Relaxed structures from a DFT study of a C dangling bond (backed by three Si, a C adatom on the hollow site) near the interface of SiO2 on the polar faces of 4H-SiC (model 3)

They can include metastable forms and reference structures, such as a clean host or a free molecule. Learned potentials proposed many of the starting structures, and made any amorphous part.

A periodic cell (C182H15O124Si238, charge +1), relaxed in HSE06:
559
Lattice="10.6704 11.089 0 -11.524 11.089 0 -0.2774 0.1456 26.3739" pbc="T T T"
C 4.112 4.493 0.616
C 3.27 7.482 0.596
C 3.69 15.586 0.61
C 2.842 18.577 0.595
C -0.972 3.013 0.741
C -5.593 9.649 0.689
C 5.504 9.643 0.69
C -3.494 11.879 0.68
C 7.601 11.877 0.683
C -6.5 12.615 0.713
C 4.598 12.615 0.709
C -1.399 14.103 0.741
C -4.397 14.853 0.689
C 6.705 14.855 0.683
C 0.033 0.055 0.759
C 1.952 2.183 0.759
C 1.148 5.221 0.757
C -1.806 5.969 0.803
C -4.79 6.712 0.77
C 6.306 6.709 0.773
C 0.33 8.173 0.801
C -2.589 8.98 0.824
C 8.508 8.979 0.822
C -8.691 10.414 0.842
C 2.408 10.412 0.841
C -0.392 11.144 0.757
C 1.526 13.272 0.756
C 0.723 16.311 0.755
C -2.233 17.058 0.8
C -0.097 19.262 0.802
Si -7.816 13.84 1.247
Si 3.283 13.842 1.242
Si 0.721 3.498 1.347
Si -2.253 4.244 1.329
Si 2.86 5.74 1.273
Si -6.091 7.944 1.306
Si 5.005 7.94 1.31
Si -6.915 10.886 1.29
Si 4.183 10.885 1.288
Si -1.756 12.354 1.283
Si 9.34 12.354 1.284
Si -4.791 13.116 1.318
Si 6.306 13.118 1.315
Si 0.296 14.588 1.346
Si -2.682 15.333 1.328
Si -5.684 16.07 1.311
Si 5.417 16.072 1.307
Si 2.435 16.831 1.27
Si -0.11 6.457 1.376
Si -3.073 7.206 1.356
Si 2.026 8.659 1.379
Si -0.872 9.447 1.414
Si -3.925 10.184 1.373
Si 7.171 10.182 1.374
Si -0.537 17.546 1.375
Si -3.501 18.294 1.355
Si 1.598 19.75 1.381
Si -1.3 20.535 1.414
Si -9.904 11.634 1.63
Si 1.195 11.634 1.629
C 0.743 3.499 3.239
C -2.247 4.237 3.222
C 2.88 5.73 3.185
C -3.085 7.217 3.239
C -6.092 7.942 3.204
C 5.004 7.941 3.206
C -3.934 10.163 3.246
C 7.162 10.162 3.246
C -6.933 10.888 3.205
C 4.165 10.888 3.204
C -1.798 12.365 3.207
C 9.299 12.365 3.207
C -4.8 13.11 3.207
C 6.296 13.111 3.204
C -7.806 13.85 3.174
C 3.291 13.851 3.17
C 0.316 14.588 3.238
C -2.674 15.326 3.223
C -5.671 16.069 3.202
C 5.428 16.07 3.198
C 2.454 16.82 3.182
C -3.512 18.305 3.239
C -0.102 6.46 3.259
C 2.037 8.666 3.266
C -0.924 9.427 3.291
C -0.529 17.549 3.259
C 1.609 19.756 3.267
C -1.351 20.515 3.291
C -9.914 11.632 3.421
C 1.184 11.633 3.419
Si 2.454 4.002 3.831
Si -3.526 5.475 3.839
Si 4.578 6.216 3.834
Si -4.379 8.433 3.85
Si -5.227 11.386 3.849
Si 5.87 11.388 3.848
Si -3.088 13.598 3.838
Si 8.008 13.599 3.838
Si -6.092 14.344 3.821
Si 5.005 14.346 3.819
Si 2.028 15.091 3.829
Si -3.953 16.564 3.839
Si 4.153 17.305 3.832
Si 0.306 1.794 3.909
Si -0.537 4.737 3.863
Si 1.606 6.944 3.873
Si -1.375 7.697 3.882
Si 6.718 8.432 3.851
Si -7.358 9.169 3.863
Si 3.739 9.17 3.863
Si 0.765 9.886 3.947
Si -2.221 10.653 3.875
Si 8.875 10.653 3.874
Si -8.183 12.137 3.889
Si 2.915 12.138 3.887
Si -0.12 12.883 3.909
Si -0.963 15.826 3.862
Si 1.18 18.033 3.872
Si -1.802 18.786 3.881
Si 0.337 20.975 3.947
C 2.459 4.001 5.736
C -3.523 5.476 5.735
C 4.583 6.217 5.732
C -4.379 8.428 5.744
C 6.718 8.428 5.745
C -5.226 11.383 5.743
C 5.871 11.384 5.741
C -3.09 13.601 5.739
C 8.007 13.601 5.737
C -6.085 14.345 5.723
C 5.012 14.346 5.72
C 2.032 15.09 5.734
C -3.95 16.564 5.737
C 4.157 17.306 5.729
C 0.317 1.788 5.789
C -0.528 4.74 5.756
C 1.609 6.951 5.766
C -1.38 7.696 5.772
C -7.361 9.174 5.759
C 3.737 9.174 5.759
C 0.759 9.901 5.821
C -2.231 10.648 5.768
C 8.866 10.648 5.766
C -8.197 12.135 5.776
C 2.9 12.135 5.773
C -0.109 12.877 5.79
C -0.955 15.829 5.757
C 1.182 18.04 5.765
C -1.807 18.784 5.773
C 0.332 20.99 5.82
Si -4.803 13.11 6.345
Si 6.294 13.112 6.346
Si -5.661 16.073 6.344
Si 5.436 16.073 6.346
Si 0.754 3.515 6.382
Si -2.237 4.244 6.354
Si 2.885 5.721 6.373
Si -0.098 6.465 6.386
Si -3.092 7.2 6.365
Si -6.086 7.935 6.368
Si 5.011 7.936 6.369
Si 2.039 8.669 6.408
Si -0.956 9.414 6.41
Si -3.943 10.147 6.368
Si 7.153 10.149 6.366
Si -6.928 10.893 6.38
Si 4.17 10.894 6.38
Si -9.916 11.642 6.401
Si 1.183 11.642 6.401
Si -1.813 12.373 6.382
Si 9.283 12.374 6.38
Si -7.785 13.863 6.367
Si 3.313 13.863 6.366
Si 0.329 14.603 6.383
Si -2.662 15.332 6.352
Si 2.459 16.81 6.372
Si -0.524 17.554 6.386
Si -3.519 18.289 6.365
Si 1.612 19.758 6.408
Si -1.383 20.505 6.409
C -2.228 4.249 8.236
C -3.085 7.203 8.249
C -4.805 13.106 8.232
C 6.291 13.108 8.229
C 3.305 13.862 8.249
C -2.653 15.337 8.238
C -5.663 16.074 8.235
C 5.434 16.074 8.233
C 0.759 3.514 8.272
C 2.882 5.724 8.266
C -0.091 6.475 8.278
C -6.089 7.933 8.258
C 5.008 7.933 8.26
C 2.034 8.674 8.299
C -0.953 9.418 8.301
C -3.941 10.139 8.258
C 7.155 10.141 8.255
C -6.936 10.891 8.264
C 4.162 10.891 8.264
C -9.921 11.643 8.296
C 1.179 11.643 8.297
C -1.809 12.369 8.262
C 9.287 12.369 8.256
C -7.792 13.862 8.253
C 0.334 14.603 8.275
C 2.455 16.813 8.264
C -0.518 17.564 8.279
C -3.511 18.291 8.253
C 1.607 19.763 8.298
C -1.379 20.509 8.3
Si -3.943 3.753 8.828
Si -4.369 14.841 8.82
Si 2.035 2.282 8.909
Si -0.954 3.004 8.868
Si 4.151 4.491 8.88
Si 1.179 5.239 8.908
Si -1.799 5.979 8.875
Si -4.79 6.711 8.862
Si 6.306 6.712 8.859
Si 3.304 7.439 8.918
Si 0.329 8.195 8.942
Si -2.654 8.913 8.915
Si 8.443 8.92 8.909
Si -5.654 9.655 8.879
Si 5.444 9.658 8.879
Si -8.642 10.401 8.911
Si 2.458 10.402 8.913
Si -0.532 11.143 8.922
Si 10.56 11.148 8.924
Si -3.517 11.868 8.854
Si 7.579 11.873 8.855
Si -6.522 12.623 8.863
Si 4.575 12.625 8.866
Si 1.614 13.372 8.915
Si -1.377 14.093 8.867
Si 3.725 15.578 8.883
Si 0.755 16.329 8.908
Si -2.223 17.068 8.873
Si 2.879 18.526 8.918
Si -0.098 19.285 8.941
C -0.952 2.993 10.746
C -3.938 3.755 10.691
C -4.78 6.715 10.739
C -3.524 11.858 10.732
C 7.574 11.86 10.726
C -4.363 14.842 10.688
C -5.207 17.802 10.744
C -0.117 0.067 10.834
C 4.146 4.491 10.783
C 1.176 5.243 10.809
C -1.779 5.984 10.76
C 3.297 7.433 10.829
C -2.643 8.905 10.83
C -5.656 9.649 10.765
C 5.441 9.649 10.765
C -8.644 10.407 10.806
C 2.455 10.406 10.808
C -0.538 11.151 10.833
C -6.531 12.624 10.753
C 4.564 12.624 10.75
C -9.487 13.378 10.817
C 1.616 13.379 10.825
C -1.379 14.084 10.755
C 3.716 15.578 10.776
C 0.748 16.333 10.809
C -2.206 17.071 10.767
C 2.87 18.522 10.828
C -3.068 20.001 10.823
C 0.336 8.21 10.863
C -0.092 19.3 10.863
Si -2.22 4.248 11.299
Si -5.225 4.986 11.295
Si -4.803 13.112 11.258
Si 6.292 13.113 11.272
Si -2.651 15.335 11.288
Si -5.646 16.07 11.281
Si 0.731 3.519 11.401
Si -3.075 7.157 11.428
Si -6.075 7.916 11.382
Si 5.018 7.921 11.38
Si -3.946 10.133 11.378
Si 7.151 10.145 11.375
Si -6.928 10.887 11.382
Si 4.171 10.893 11.385
Si -9.923 11.648 11.427
Si 1.182 11.65 11.431
Si -1.85 12.373 11.397
Si 9.236 12.385 11.418
Si -7.779 13.865 11.437
Si 0.314 14.61 11.404
Si -3.498 18.264 11.402
Si 2.867 5.707 11.47
Si -0.088 6.48 11.458
Si -9.048 8.698 11.485
Si 2.048 8.699 11.488
Si -0.949 9.435 11.507
Si 3.333 13.87 11.463
Si 2.446 16.793 11.47
Si -0.509 17.569 11.459
Si -1.374 20.532 11.505
C -2.192 4.26 13.12
C -5.243 4.993 13.108
C -4.813 13.095 13.088
C 6.286 13.092 13.08
C -2.632 15.348 13.138
C -5.656 16.074 13.121
C 7.14 10.12 13.249
C 0.701 3.526 13.28
C -6.07 7.884 13.254
C 5.029 7.881 13.254
C -3.959 10.112 13.254
C -6.908 10.889 13.267
C 4.192 10.887 13.27
C -9.923 11.685 13.309
C 1.181 11.683 13.314
C -1.896 12.375 13.329
C 9.18 12.398 13.343
C 0.275 14.617 13.285
C -3.488 18.236 13.332
C 2.865 5.68 13.432
C -0.06 6.493 13.378
C -3.07 7.109 13.353
C -9.015 8.73 13.42
C 2.083 8.728 13.424
C -7.76 13.869 13.424
C 3.367 13.876 13.443
C 2.436 16.771 13.43
C -0.49 17.583 13.382
C -0.941 9.463 13.469
C -1.368 20.561 13.466
Si 0.232 1.803 13.83
Si -2.819 2.663 13.845
Si -4.358 8.348 13.833
Si 6.733 8.377 13.827
Si -5.204 11.41 13.772
Si 5.898 11.433 13.765
Si -0.173 12.89 13.832
Si -3.186 13.688 13.778
Si -5.967 14.365 13.806
Si -3.965 16.463 13.799
Si -0.591 4.769 13.881
Si -3.564 5.268 13.866
Si 4.622 6.152 13.867
Si -8.177 12.104 13.907
Si 2.936 12.118 13.913
Si 5.221 14.397 13.875
Si -1.001 15.861 13.901
Si 4.207 17.231 13.854
Si 2.366 3.926 14.032
Si 1.648 7.006 14.036
Si -1.384 7.685 14.006
Si -7.24 9.162 13.954
Si 3.856 9.168 13.958
Si -2.319 10.648 13.99
Si 8.777 10.673 13.987
Si 1.963 15.01 14.033
Si 1.23 18.095 14.033
Si -1.796 18.795 14.005
Si -10.289 10.002 14.059
Si 0.808 9.999 14.062
C -4.374 14.843 14.917
C -3.937 3.736 15.087
O 0.088 1.873 15.44
O 6.717 8.242 15.446
O 6.033 11.649 15.379
O -5.059 11.679 15.374
O -0.354 12.973 15.438
O -0.891 4.84 15.51
O -6.239 5.943 15.463
O 4.878 5.915 15.461
H -1.403 7.661 15.488
O -4.385 8.256 15.456
O -8.105 11.942 15.527
O 2.992 11.934 15.533
O -1.353 15.924 15.518
H -1.845 18.752 15.485
O 4.244 9.134 15.583
O -6.857 9.154 15.579
O -2.639 10.69 15.618
O 8.461 10.677 15.618
O 2.045 3.637 15.658
O 1.782 7.205 15.669
O -10.08 10.257 15.7
O 1.01 10.255 15.703
O 1.61 14.729 15.659
O 1.351 18.307 15.665
H -3.933 3.731 16.171
Si -3.983 11.113 16.444
Si 7.118 11.101 16.444
Si 1.005 2.654 16.508
Si -5.541 8.745 16.478
Si 5.567 8.734 16.477
Si 0.575 13.745 16.508
Si -9.127 11.267 16.588
Si 1.966 11.264 16.588
Si -0.582 4.894 17.096
Si 4.729 6.03 17.062
Si -1.018 15.984 17.105
Si 4.287 17.137 17.06
Si 1.875 6.76 17.226
Si 1.44 17.858 17.22
O 6.314 9.939 17.256
O -4.796 9.959 17.253
O -9.822 12.547 17.321
O 1.263 12.543 17.316
O -3.611 12.303 17.447
O -0.003 3.435 17.496
O 0.606 5.866 17.483
O 3.193 5.877 17.469
O -5.881 7.535 17.487
O 5.239 7.514 17.482
O 7.496 12.276 17.461
O -0.432 14.529 17.498
O 0.164 16.971 17.464
O 2.751 16.972 17.469
O -8.375 10.545 17.803
O 2.713 10.544 17.808
O -5.997 15.919 17.763
O 5.08 15.95 17.784
O -1.761 5.51 18.02
O -2.193 16.597 18.035
O 1.839 7.844 18.421
O 1.404 18.941 18.415
Si -3.903 12.751 18.953
Si 7.185 12.751 18.953
O -4.458 14.264 19.01
O 6.613 14.259 18.976
Si -5.774 15.184 19.187
Si 5.308 15.186 19.188
Si -1.465 6.281 19.445
O -0.573 7.65 19.423
Si -8.501 10.539 19.42
Si 2.583 10.542 19.424
O -1 18.746 19.425
Si -1.894 17.379 19.455
O -7.032 14.263 19.617
O 4.049 14.264 19.615
Si 0.924 8.219 19.72
O -4.981 11.769 19.669
O 6.113 11.77 19.679
Si 0.497 19.316 19.72
O -9.923 9.836 19.828
O 1.166 9.83 19.829
O -2.506 12.658 19.762
O 8.575 12.695 19.779
O -7.25 9.621 19.906
O 3.837 9.631 19.914
O -2.915 6.699 19.999
O -3.343 17.807 19.998
O -8.442 12.036 20.05
O 2.636 12.039 20.053
O -5.09 5.212 20.32
O -5.522 16.323 20.299
O -0.685 5.182 20.358
O -1.118 16.285 20.376
O -5.219 7.858 20.516
O 5.874 7.878 20.503
Si -4.314 6.549 20.782
Si -7.659 13.276 20.751
Si 3.423 13.278 20.751
Si -4.747 17.658 20.772
Si -6.311 8.937 21.033
Si 4.779 8.946 21.035
O 1.371 7.629 21.17
O 0.945 18.724 21.169
Si -5.229 11.69 21.281
Si 5.857 11.697 21.29
Si -2.445 12.745 21.37
Si 8.631 12.78 21.386
O -5.497 10.162 21.731
O 5.589 10.168 21.741
O -6.48 12.633 21.655
O 4.601 12.635 21.656
O -8.577 14.151 21.743
O 2.506 14.157 21.74
O -1.666 3.185 21.818
Si -0.731 4.493 21.817
O -2.053 14.234 21.792
Si -1.16 15.568 21.822
O 3.817 8.143 22.043
O -7.281 8.152 22.045
O -1.398 11.702 22.003
O 9.691 11.746 22.014
O -3.905 12.325 21.958
O 7.176 12.339 21.971
O 2.805 5.706 22.093
O 2.38 16.805 22.098
Si 2.48 7.281 22.3
O -4.412 17.471 22.346
Si 2.052 18.38 22.301
O 0.711 4.141 22.418
O -3.972 6.36 22.355
O 0.284 15.25 22.436
Si 2.309 4.258 22.615
Si 1.884 15.356 22.619
O -1.439 5.552 22.79
O -1.909 16.582 22.808
O -2.324 9.604 23.28
O 8.751 9.644 23.281
Si -2.836 5.975 23.428
Si -3.287 17.081 23.428
Si -1.59 11.038 23.455
Si 9.498 11.069 23.46
O 2.034 7.593 23.863
O 1.6 18.699 23.861
O -11.227 11.048 24.129
O -0.124 11.039 24.128
O 2.702 4.188 24.201
O 2.293 15.281 24.2
O -2.456 7.253 24.319
O -2.844 18.367 24.279
Si -3.031 8.727 24.44
Si -3.45 19.826 24.434
O -3.315 4.879 24.486
O -4.637 8.645 24.537
O 6.47 8.614 24.549
O -2.507 11.889 24.466
O 8.592 11.925 24.478
O -3.822 16.045 24.515
O -6.269 15.17 24.635
O 4.858 15.239 24.619
O -7.131 9.116 24.702
O 3.976 9.093 24.7
O -5.154 11.125 24.69
O 5.962 11.09 24.685
O -4.34 13.536 24.675
O 6.683 13.505 24.683
O 4.081 6.387 24.774
O 3.646 17.499 24.773
Si 3.906 4.806 25.118
Si -7.926 7.738 25.058
Si 3.179 7.718 25.058
Si 3.49 15.917 25.113
Si -5.712 9.687 25.207
Si 5.394 9.663 25.21
Si -3.931 12.085 25.2
Si 7.157 12.077 25.205
Si -4.779 14.965 25.211
Si 6.331 14.963 25.203
Si -10.705 11.489 25.58
Si 0.395 11.487 25.578
O 1.363 1.968 25.735
O 0.935 13.057 25.732
O -2.541 9.404 25.814
O 8.558 9.409 25.814
O -9.359 10.556 25.809
O 1.742 10.556 25.808
H -1.214 3.182 26.018
H 0.817 5.359 26.033
H -5.048 6.861 26.049
H -6.77 12.744 25.989
H 4.328 12.743 25.985
H -1.642 14.272 26.017
H 0.39 16.448 26.031
H -2.053 6.134 26.088
H 6.048 6.855 26.053
H 0.05 8.33 26.079
H -2.48 17.223 26.084
H -0.376 19.42 26.079
